Relaxed surfaces of MgSn3Pt2 (I-42d)

Miller indices refer to the conventional cell with roughly a = 6.4 Å, c = 12.7 Å. A slab's termination, or an adsorbate's site, needn't be the most stable one. Unless it was free, the lattice is the bulk crystal's, which may come from another functional.

A (112) slab (6 Mg, 12 Pt and 18 Sn atoms), relaxed in RPBE with the first 20 atoms held:
36
Lattice="7.9553 0 0 0 9.1992 0 0 0 23.7536" pbc="T T F"
Sn 7.892 -0.001 5.818
Sn 3.915 2.3 5.818
Mg 0.028 4.597 6.275
Mg 4.006 6.902 6.275
Pt 2.639 0.027 6.922
Pt 6.617 2.273 6.922
Pt 2.657 4.551 6.953
Pt 6.635 6.948 6.953
Sn 5.342 4.561 7.674
Sn 1.364 6.938 7.674
Sn 5.246 0.063 7.798
Sn 1.269 2.237 7.798
Mg 2.636 0 9.663
Mg 6.614 2.3 9.663
Sn 2.636 4.6 9.663
Sn 6.614 6.899 9.663
Pt 1.323 2.319 10.617
Pt 5.279 4.619 10.586
Pt 1.302 6.88 10.586
Pt 5.301 9.18 10.617
Sn 0.057 0.005 11.499
Sn 4.035 2.295 11.499
Sn 7.876 4.586 11.603
Sn 3.898 6.913 11.603
Sn 5.316 0.016 13.447
Sn 1.338 2.284 13.447
Mg 5.299 4.592 13.403
Mg 1.322 6.907 13.403
Pt 3.976 2.305 14.297
Pt 0.03 4.578 14.329
Pt 4.008 6.921 14.329
Pt 7.954 9.194 14.297
Sn 2.706 4.657 15.174
Sn 6.684 6.842 15.174
Sn 6.584 2.356 15.329
Sn 2.607 9.143 15.329

A (112) slab with O added as an adsorbate (6 Mg, 1 O, 12 Pt and 18 Sn atoms), relaxed in RPBE with the first 20 atoms held:
37
Lattice="7.9553 0 0 0 9.1992 0 0 0 23.7536" pbc="T T F"
Sn 6.583 2.354 5.932
Sn 2.606 9.145 5.932
Sn 2.705 4.656 6.088
Sn 6.682 6.843 6.088
Pt 0.028 4.579 6.933
Pt 4.005 6.92 6.933
Pt 3.974 2.304 6.965
Pt 7.951 9.195 6.965
Sn 5.313 0.015 7.814
Sn 1.335 2.285 7.814
Mg 5.299 4.59 7.853
Mg 1.321 6.909 7.853
Sn 7.871 4.6 9.663
Sn 3.894 6.899 9.663
Sn 0.061 0 9.766
Sn 4.039 2.3 9.766
Pt 1.323 2.319 10.637
Pt 5.301 9.18 10.637
Pt 5.279 4.619 10.668
Pt 1.302 6.88 10.668
Mg 2.711 0.031 11.523
Sn 6.55 6.888 11.475
Mg 6.646 2.315 11.567
Sn 2.647 4.598 11.593
Sn 5.283 0.123 13.44
Sn 1.281 2.201 13.391
Sn 5.48 4.55 13.547
Sn 1.098 7.37 13.451
Pt 6.462 6.986 14.223
Pt 2.716 0.12 14.305
Pt 2.913 4.135 14.268
Pt 6.748 2.337 14.371
Mg 0.259 4.823 14.994
Mg 3.71 6.8 14.968
O 1.817 6.097 15.101
Sn 7.806 0.059 15.548
Sn 4.154 2.155 15.528

A (112) slab with O added as an adsorbate (6 Mg, 1 O, 12 Pt and 18 Sn atoms), relaxed in RPBE with the first 20 atoms held:
37
Lattice="7.9553 0 0 0 9.1992 0 0 0 23.7536" pbc="T T F"
Sn 7.892 -0.001 5.818
Sn 3.915 2.3 5.818
Mg 0.028 4.597 6.275
Mg 4.006 6.902 6.275
Pt 2.639 0.027 6.922
Pt 6.617 2.273 6.922
Pt 2.657 4.551 6.953
Pt 6.635 6.948 6.953
Sn 5.342 4.561 7.674
Sn 1.364 6.938 7.674
Sn 5.246 0.063 7.798
Sn 1.269 2.237 7.798
Mg 2.636 0 9.663
Mg 6.614 2.3 9.663
Sn 2.636 4.6 9.663
Sn 6.614 6.899 9.663
Pt 1.323 2.319 10.617
Pt 5.279 4.619 10.586
Pt 1.302 6.88 10.586
Pt 5.301 9.18 10.617
Sn 0.039 0.017 11.509
Sn 4.076 2.341 11.462
Sn 7.909 4.505 11.505
Sn 3.83 6.927 11.635
Sn 5.241 0.131 13.41
Sn 1.58 2.18 13.394
Mg 5.5 4.965 13.478
Mg 0.863 6.905 13.5
Pt 0.279 4.246 14.217
O 7.001 6.161 14.19
Pt 4.179 2.547 14.263
Pt 3.727 7.135 14.347
Pt 7.893 0.175 14.356
Sn 2.799 4.736 15.156
Sn 6.629 2.403 15.426
Sn 2.481 0.065 15.485
Sn 6.26 7.478 15.691

A (112) slab with CO added as an adsorbate (1 C, 6 Mg, 1 O, 12 Pt and 18 Sn atoms), relaxed in RPBE with the first 20 atoms held:
38
Lattice="7.9553 0 0 0 9.1992 0 0 0 23.7536" pbc="T T F"
Sn 6.583 2.354 5.932
Sn 2.606 9.145 5.932
Sn 2.705 4.656 6.088
Sn 6.682 6.843 6.088
Pt 0.028 4.579 6.933
Pt 4.005 6.92 6.933
Pt 3.974 2.304 6.965
Pt 7.951 9.195 6.965
Sn 5.313 0.015 7.814
Sn 1.335 2.285 7.814
Mg 5.299 4.59 7.853
Mg 1.321 6.909 7.853
Sn 7.871 4.6 9.663
Sn 3.894 6.899 9.663
Sn 0.061 0 9.766
Sn 4.039 2.3 9.766
Pt 1.323 2.319 10.637
Pt 5.301 9.18 10.637
Pt 5.279 4.619 10.668
Pt 1.302 6.88 10.668
Sn 2.622 4.612 11.495
Mg 6.642 2.289 11.557
Mg 2.675 9.186 11.569
Sn 6.609 6.894 11.712
Sn 1.299 2.238 13.386
Sn 5.29 0.031 13.47
Sn 5.331 4.512 13.51
Sn 1.305 6.955 13.555
Pt 2.657 4.554 14.21
Pt 2.655 0.025 14.301
Pt 6.643 2.261 14.295
Pt 6.609 6.882 14.672
Mg 3.917 6.877 14.927
Mg 0.067 4.519 14.952
Sn 3.914 2.31 15.403
Sn 0.072 0.171 15.487
C 6.466 6.629 16.546
O 6.391 6.486 17.705

A (112) slab with CO added as an adsorbate (1 C, 6 Mg, 1 O, 12 Pt and 18 Sn atoms), relaxed in RPBE with the first 20 atoms held:
38
Lattice="7.9553 0 0 0 9.1992 0 0 0 23.7536" pbc="T T F"
Sn 6.583 2.354 5.932
Sn 2.606 9.145 5.932
Sn 2.705 4.656 6.088
Sn 6.682 6.843 6.088
Pt 0.028 4.579 6.933
Pt 4.005 6.92 6.933
Pt 3.974 2.304 6.965
Pt 7.951 9.195 6.965
Sn 5.313 0.015 7.814
Sn 1.335 2.285 7.814
Mg 5.299 4.59 7.853
Mg 1.321 6.909 7.853
Sn 7.871 4.6 9.663
Sn 3.894 6.899 9.663
Sn 0.061 0 9.766
Sn 4.039 2.3 9.766
Pt 1.323 2.319 10.637
Pt 5.301 9.18 10.637
Pt 5.279 4.619 10.668
Pt 1.302 6.88 10.668
Sn 2.634 4.605 11.515
Sn 6.607 6.895 11.517
Mg 2.662 -0.001 11.584
Mg 6.647 2.297 11.576
Sn 5.267 0.058 13.439
Sn 1.291 2.251 13.453
Sn 5.394 4.554 13.556
Sn 1.382 6.918 13.561
Pt 2.705 4.548 14.23
Pt 6.658 6.95 14.232
Pt 2.657 0.023 14.321
Pt 6.646 2.258 14.312
Mg 4.032 6.896 14.921
Mg 0.062 4.596 15.036
Sn 3.948 2.296 15.39
Sn 7.921 9.185 15.392
C 0.146 4.805 17.332
O 0.216 4.942 18.465

A (112) slab (6 Mg, 12 Pt and 18 Sn atoms), relaxed in RPBE with the first 20 atoms held:
36
Lattice="7.9553 0 0 0 9.1992 0 0 0 23.7536" pbc="T T F"
Sn 6.583 2.354 5.932
Sn 2.606 9.145 5.932
Sn 2.705 4.656 6.088
Sn 6.682 6.843 6.088
Pt 0.028 4.579 6.933
Pt 4.005 6.92 6.933
Pt 3.974 2.304 6.965
Pt 7.951 9.195 6.965
Sn 5.313 0.015 7.814
Sn 1.335 2.285 7.814
Mg 5.299 4.59 7.853
Mg 1.321 6.909 7.853
Sn 7.871 4.6 9.663
Sn 3.894 6.899 9.663
Sn 0.061 0 9.766
Sn 4.039 2.3 9.766
Pt 1.323 2.319 10.637
Pt 5.301 9.18 10.637
Pt 5.279 4.619 10.668
Pt 1.302 6.88 10.668
Sn 2.629 4.605 11.519
Sn 6.608 6.893 11.521
Mg 6.647 2.299 11.578
Mg 2.668 9.198 11.577
Sn 5.271 0.064 13.443
Sn 1.295 2.232 13.447
Sn 5.365 4.551 13.555
Sn 1.39 6.939 13.556
Pt 2.683 4.55 14.238
Pt 6.661 6.943 14.237
Pt 2.667 0.026 14.318
Pt 6.646 2.267 14.317
Mg 0.052 4.599 14.935
Mg 4.033 6.896 14.935
Sn 3.942 2.303 15.4
Sn 7.917 9.186 15.4
